Relaxed structures: R-3m KLuS2(0001) on Pm-3m KZnF3(100)

6 cells of KLuS2(0001) on 5 of KZnF3(100), with [11-20] along [010]; the film is strained by +2.7% and −1.2% in the plane and −0.4% along its normal. The learned potential PET-MAD placed the film on the substrate, for up to three pairs of terminations. DFT then relaxed up to 6 Å on each side of the interface, with the rest of the substrate held and the rest of the film rigid, and the same atoms of each slab alone.

The interface (75 F, 43 K, 18 Lu, 36 S and 25 Zn atoms), relaxed in r2SCAN+rVV10:
197
Lattice="4.0344 0 0 0 20.172 0 0 0 56" pbc="T T F"
F 2.012 2.016 7.397
F 2.012 6.05 7.397
F 2.012 10.085 7.397
F 2.012 14.119 7.397
F 2.012 18.154 7.397
K 4.032 4.032 7.566
K 4.032 8.067 7.566
K 4.032 12.101 7.566
K 4.032 16.136 7.566
K 4.032 20.17 7.566
F 2.014 0 9.434
Zn 2.014 2.017 9.39
F 4.032 2.014 9.433
F 2.014 4.034 9.434
F 4.032 6.049 9.433
Zn 2.014 6.051 9.39
F 2.014 8.069 9.434
Zn 2.014 10.085 9.39
F 4.032 10.083 9.433
F 2.014 12.103 9.434
Zn 2.014 14.12 9.39
F 4.032 14.118 9.433
F 2.014 16.137 9.434
Zn 2.014 18.154 9.39
F 4.032 18.152 9.433
F 2.016 2.016 11.42
F 2.016 6.05 11.42
F 2.016 10.085 11.42
F 2.016 14.119 11.42
F 2.016 18.153 11.42
K 4.033 4.03 11.456
K 4.033 8.065 11.456
K 4.033 12.099 11.456
K 4.033 16.134 11.456
K 4.033 20.168 11.456
F 2.017 0 13.435
F 0 2.017 13.435
Zn 2.017 2.017 13.435
F 2.017 4.034 13.435
F 0 6.052 13.435
Zn 2.017 6.052 13.435
F 2.017 8.069 13.435
F 0 10.086 13.435
Zn 2.017 10.086 13.435
F 2.017 12.103 13.435
F 0 14.12 13.435
Zn 2.017 14.12 13.435
F 2.017 16.138 13.435
F 0 18.155 13.435
Zn 2.017 18.155 13.435
K 0 0 15.453
F 2.017 2.017 15.453
K 0 4.034 15.453
F 2.017 6.052 15.453
K 0 8.069 15.453
F 2.017 10.086 15.453
K 0 12.103 15.453
F 2.017 14.12 15.453
K 0 16.138 15.453
F 2.017 18.155 15.453
F 2.017 0 17.47
F 0 2.017 17.47
Zn 2.017 2.017 17.47
F 2.017 4.034 17.47
F 0 6.052 17.47
Zn 2.017 6.052 17.47
F 2.017 8.069 17.47
F 0 10.086 17.47
Zn 2.017 10.086 17.47
F 2.017 12.103 17.47
F 0 14.12 17.47
Zn 2.017 14.12 17.47
F 2.017 16.138 17.47
F 0 18.155 17.47
Zn 2.017 18.155 17.47
K 0 0 19.487
F 2.017 2.017 19.487
K 0 4.034 19.487
F 2.017 6.052 19.487
K 0 8.069 19.487
F 2.017 10.086 19.487
K 0 12.103 19.487
F 2.017 14.12 19.487
K 0 16.138 19.487
F 2.017 18.155 19.487
F 2.013 16.145 21.445
F 2.014 0.049 21.523
Zn 2.019 2.032 21.477
F 0.002 2.074 21.502
F 2.019 4.079 21.461
F 0.002 6.102 21.517
Zn 2.019 6.079 21.486
F 2.016 8.09 21.529
Zn 2.013 10.105 21.5
F 4.031 10.081 21.511
F 2.01 12.111 21.536
F 4.026 14.063 21.484
Zn 2.009 14.172 21.483
Zn 2.008 18.162 21.524
F 4.025 18.203 21.461
K 0.009 4.088 23.431
K 4.023 12.1 23.43
F 2.029 2.202 23.476
F 2.023 6.045 23.519
K 4.034 8.115 23.534
F 2.01 10.123 23.539
F 1.988 14.269 23.489
F 1.993 18.172 23.479
K 4.023 20.063 23.551
K 4.01 16.435 23.788
F 3.998 14.01 25.265
Zn 2.041 2.133 25.425
Zn 1.99 14.055 25.39
F 0.026 2.235 25.541
Zn 2.026 6.162 25.501
F 2.017 8.102 25.475
F 2.067 0.266 25.641
F 0.009 6.056 25.572
Zn 2.008 10.056 25.554
F 4.025 10.173 25.626
F 2.036 4.142 25.681
F 2 12.057 25.662
F 3.663 17.158 26.335
F 1.89 15.039 26.965
K 0.077 19.567 27.095
K 0.02 4.095 27.405
K 4.029 12.5 27.434
Zn 2.942 16.428 27.933
S 2.066 18.204 29.255
S 0.047 1.582 29.356
S 0.009 8.287 29.394
S 3.994 15.005 29.42
S 2.041 4.888 29.478
S 2.014 11.632 29.471
Lu 2.07 0.524 30.735
Lu 2.028 7.218 30.753
Lu 0.002 10.444 30.833
Lu 0.027 3.857 30.924
Lu 2.02 13.832 30.884
Lu 0.034 17.239 30.889
S 0.048 19.514 32.172
S 2.047 2.641 32.292
S 0.016 6.078 32.3
S 2.022 9.433 32.31
S 4.027 12.821 32.286
S 2.035 16.165 32.281
K 0.018 1.619 34.446
K 2.035 4.981 34.446
K 0.018 8.343 34.446
K 2.035 11.705 34.446
K 0.018 15.067 34.446
K 2.035 18.429 34.446
S 2.033 0.488 36.619
S 0.016 3.85 36.619
S 2.033 7.212 36.619
S 0.016 10.574 36.619
S 2.033 13.936 36.619
S 0.016 17.298 36.619
Lu 2.035 2.74 38.059
Lu 0.017 6.101 38.059
Lu 2.035 9.463 38.059
Lu 0.017 12.825 38.059
Lu 2.035 16.188 38.059
Lu 0.017 19.549 38.059
S 0.018 1.627 39.5
S 2.035 4.989 39.5
S 0.018 8.351 39.5
S 2.035 11.713 39.5
S 0.018 15.075 39.5
S 2.035 18.437 39.5
K 2.035 0.498 41.67
K 0.018 3.86 41.67
K 2.035 7.222 41.67
K 0.018 10.584 41.67
K 2.035 13.946 41.67
K 0.018 17.308 41.67
S 2.033 2.757 43.793
S 0.016 6.137 43.798
S 2.033 9.481 43.793
S 0.016 12.861 43.798
S 2.033 16.205 43.793
S 0.016 19.585 43.798
Lu 2.031 5.002 45.242
Lu 2.031 11.726 45.242
Lu 2.031 18.45 45.242
Lu 0.014 1.676 45.256
Lu 0.014 8.4 45.256
Lu 0.014 15.124 45.256
S 2.034 0.56 46.707
S 0.018 3.91 46.69
S 2.034 7.284 46.707
S 0.018 10.634 46.69
S 2.034 14.009 46.707
S 0.018 17.358 46.69
K 0.019 6.173 48.566
K 0.019 12.897 48.566
K 0.019 19.621 48.566

The strained slab of R-3m KLuS2(0001) alone (18 K, 18 Lu and 36 S atoms), relaxed in r2SCAN+rVV10:
72
Lattice="4.0344 0 0 0 20.172 0 0 0 34.56" pbc="T T F"
K 0.007 6.107 6.79
K 0.005 12.829 6.79
K 0.006 19.555 6.79
S 0.006 1.657 8.633
S 2.024 5.004 8.622
S 0.006 8.381 8.633
S 2.023 11.727 8.623
S 0.006 15.105 8.632
S 2.023 18.452 8.622
Lu 2.024 0.567 10.069
Lu 0.006 3.884 10.063
Lu 2.024 7.291 10.069
Lu 0.006 10.608 10.064
Lu 2.023 14.015 10.068
Lu 0.006 17.332 10.063
S 2.023 2.812 11.507
S 0.006 6.155 11.498
S 2.023 9.536 11.507
S 0.006 12.88 11.498
S 2.023 16.26 11.506
S 0.006 19.603 11.498
K 0.006 1.715 13.669
K 2.023 5.077 13.669
K 0.006 8.439 13.669
K 2.023 11.801 13.669
K 0.006 15.163 13.669
K 2.023 18.525 13.669
S 2.022 0.585 15.841
S 0.004 3.947 15.841
S 2.022 7.309 15.841
S 0.004 10.671 15.841
S 2.022 14.033 15.841
S 0.004 17.395 15.841
Lu 2.023 2.836 17.282
Lu 0.006 6.198 17.282
Lu 2.023 9.56 17.282
Lu 0.006 12.922 17.282
Lu 2.023 16.284 17.282
Lu 0.006 19.646 17.282
S 0.006 1.723 18.722
S 2.023 5.085 18.722
S 0.006 8.447 18.722
S 2.023 11.809 18.722
S 0.006 15.171 18.722
S 2.023 18.533 18.722
K 2.023 0.594 20.893
K 0.006 3.956 20.893
K 2.023 7.318 20.893
K 0.006 10.68 20.893
K 2.023 14.042 20.893
K 0.006 17.404 20.893
S 2.022 2.853 23.015
S 0.004 6.233 23.02
S 2.022 9.578 23.015
S 0.004 12.957 23.02
S 2.022 16.302 23.015
S 0.004 19.681 23.02
Lu 0.003 1.773 24.479
Lu 2.019 5.098 24.464
Lu 0.003 8.497 24.479
Lu 2.019 11.822 24.464
Lu 0.003 15.221 24.479
Lu 2.019 18.546 24.464
S 2.022 0.657 25.929
S 0.007 4.007 25.912
S 2.022 7.381 25.929
S 0.007 10.731 25.912
S 2.022 14.105 25.929
S 0.007 17.455 25.912
K 0.008 6.269 27.788
K 0.008 12.993 27.788
K 0.008 19.717 27.788

The interface (75 F, 43 K, 18 Lu, 36 S and 25 Zn atoms), relaxed in r2SCAN+rVV10:
197
Lattice="4.0344 0 0 0 20.172 0 0 0 56" pbc="T T F"
F 2.008 -0.002 7.253
Zn 2.01 2.018 7.321
F 4.028 2.02 7.256
F 2.008 4.033 7.253
Zn 2.01 6.052 7.321
F 4.028 6.055 7.256
F 2.008 8.067 7.253
Zn 2.01 10.087 7.321
F 4.028 10.089 7.256
F 2.008 12.102 7.253
Zn 2.01 14.121 7.321
F 4.028 14.123 7.256
F 2.008 16.136 7.253
Zn 2.01 18.155 7.321
F 4.028 18.158 7.256
K 4.029 -0.001 9.24
K 4.029 4.034 9.24
K 4.029 8.068 9.24
K 4.029 12.103 9.24
K 4.029 16.137 9.24
F 2.013 2.017 9.308
F 2.013 6.051 9.308
F 2.013 10.085 9.308
F 2.013 14.12 9.308
F 2.013 18.154 9.308
F 2.013 0.002 11.319
Zn 2.013 2.019 11.323
F 4.03 2.017 11.318
F 2.013 4.036 11.319
Zn 2.013 6.053 11.323
F 4.03 6.051 11.318
F 2.013 8.071 11.319
Zn 2.013 10.088 11.323
F 4.03 10.085 11.318
F 2.013 12.105 11.319
Zn 2.013 14.122 11.323
F 4.03 14.12 11.318
F 2.013 16.139 11.319
Zn 2.013 18.156 11.323
F 4.03 18.154 11.318
K 0 0 13.333
F 2.017 2.017 13.333
K 0 4.034 13.333
F 2.017 6.052 13.333
K 0 8.069 13.333
F 2.017 10.086 13.333
K 0 12.103 13.333
F 2.017 14.12 13.333
K 0 16.138 13.333
F 2.017 18.155 13.333
F 2.017 0 15.35
F 0 2.017 15.35
Zn 2.017 2.017 15.35
F 2.017 4.034 15.35
F 0 6.052 15.35
Zn 2.017 6.052 15.35
F 2.017 8.069 15.35
F 0 10.086 15.35
Zn 2.017 10.086 15.35
F 2.017 12.103 15.35
F 0 14.12 15.35
Zn 2.017 14.12 15.35
F 2.017 16.138 15.35
F 0 18.155 15.35
Zn 2.017 18.155 15.35
K 0 0 17.367
F 2.017 2.017 17.367
K 0 4.034 17.367
F 2.017 6.052 17.367
K 0 8.069 17.367
F 2.017 10.086 17.367
K 0 12.103 17.367
F 2.017 14.12 17.367
K 0 16.138 17.367
F 2.017 18.155 17.367
F 2.017 0 19.385
F 0 2.017 19.385
Zn 2.017 2.017 19.385
F 2.017 4.034 19.385
F 0 6.052 19.385
Zn 2.017 6.052 19.385
F 2.017 8.069 19.385
F 0 10.086 19.385
Zn 2.017 10.086 19.385
F 2.017 12.103 19.385
F 0 14.12 19.385
Zn 2.017 14.12 19.385
F 2.017 16.138 19.385
F 0 18.155 19.385
Zn 2.017 18.155 19.385
K 0 16.146 21.346
K 0 0.001 21.414
F 2.017 1.955 21.41
K 0 4.009 21.359
F 2.017 6.064 21.371
K 0 8.095 21.381
F 2.018 10.116 21.41
K 0 12.089 21.406
F 2.017 14.074 21.389
F 2.017 18.217 21.404
F 2.017 16.144 23.248
F 2.018 4.017 23.298
F 0 6.054 23.311
F 0 2.001 23.411
Zn 2.018 6.051 23.368
F 2.018 8.071 23.379
F 0.001 10.089 23.41
F 0 14.105 23.361
Zn 2.017 14.117 23.41
F 0 18.172 23.4
Zn 2.017 18.165 23.444
Zn 2.018 1.99 23.454
Zn 2.018 10.101 23.454
F 2.018 12.118 23.504
F 2.017 20.159 23.568
K 0 4.118 25.144
K 4.034 16.104 25.082
F 2.017 5.982 25.332
K 0 7.932 25.284
F 2.018 2.14 25.442
F 2.019 10.036 25.431
F 2.017 14.316 25.391
F 2.017 17.95 25.435
K 0.001 12.28 25.508
K 4.033 20.101 25.614
K 2.011 16.477 27.708
K 2.01 3.076 27.817
K 2.009 9.687 27.883
S 4.026 1.936 29.605
S 2.009 12.05 29.581
S 4.027 15.389 29.567
S 2.009 18.788 29.555
S 2.008 5.339 29.657
S 4.026 8.628 29.675
Lu 2.009 0.817 31.04
Lu 2.009 14.287 31.016
Lu 4.026 17.682 31.002
Lu 4.026 4.227 31.069
Lu 2.009 7.538 31.109
Lu 4.026 10.963 31.051
S 2.009 16.557 32.443
S 2.009 3.08 32.487
S 4.026 6.458 32.538
S 2.009 9.845 32.491
S 4.026 13.213 32.468
S 4.026 19.908 32.473
K 4.026 2.019 34.659
K 2.009 5.381 34.659
K 4.026 8.743 34.659
K 2.009 12.105 34.659
K 4.026 15.467 34.659
K 2.009 18.829 34.659
S 2.007 0.889 36.831
S 4.024 4.251 36.831
S 2.007 7.613 36.831
S 4.024 10.975 36.831
S 2.007 14.337 36.831
S 4.024 17.699 36.831
Lu 2.008 3.14 38.272
Lu 4.026 6.502 38.272
Lu 2.008 9.864 38.272
Lu 4.026 13.226 38.272
Lu 2.008 16.588 38.272
Lu 4.026 19.95 38.272
S 4.026 2.027 39.712
S 2.009 5.389 39.712
S 4.026 8.751 39.712
S 2.009 12.113 39.712
S 4.026 15.475 39.712
S 2.009 18.837 39.712
K 2.009 0.898 41.883
K 4.026 4.26 41.883
K 2.009 7.622 41.883
K 4.026 10.984 41.883
K 2.009 14.346 41.883
K 4.026 17.708 41.883
S 2.006 3.175 44.01
S 4.024 6.519 44.005
S 2.006 9.899 44.01
S 4.024 13.243 44.005
S 2.006 16.623 44.01
S 4.024 19.967 44.005
Lu 4.022 2.04 45.454
Lu 2.005 5.439 45.469
Lu 4.022 8.764 45.454
Lu 2.005 12.162 45.469
Lu 4.022 15.488 45.454
Lu 2.005 18.887 45.469
S 2.009 0.949 46.903
S 4.024 4.323 46.919
S 2.009 7.673 46.903
S 4.024 11.047 46.919
S 2.009 14.397 46.903
S 4.024 17.771 46.919
K 2.01 3.211 48.778
K 2.01 9.935 48.778
K 2.01 16.659 48.778
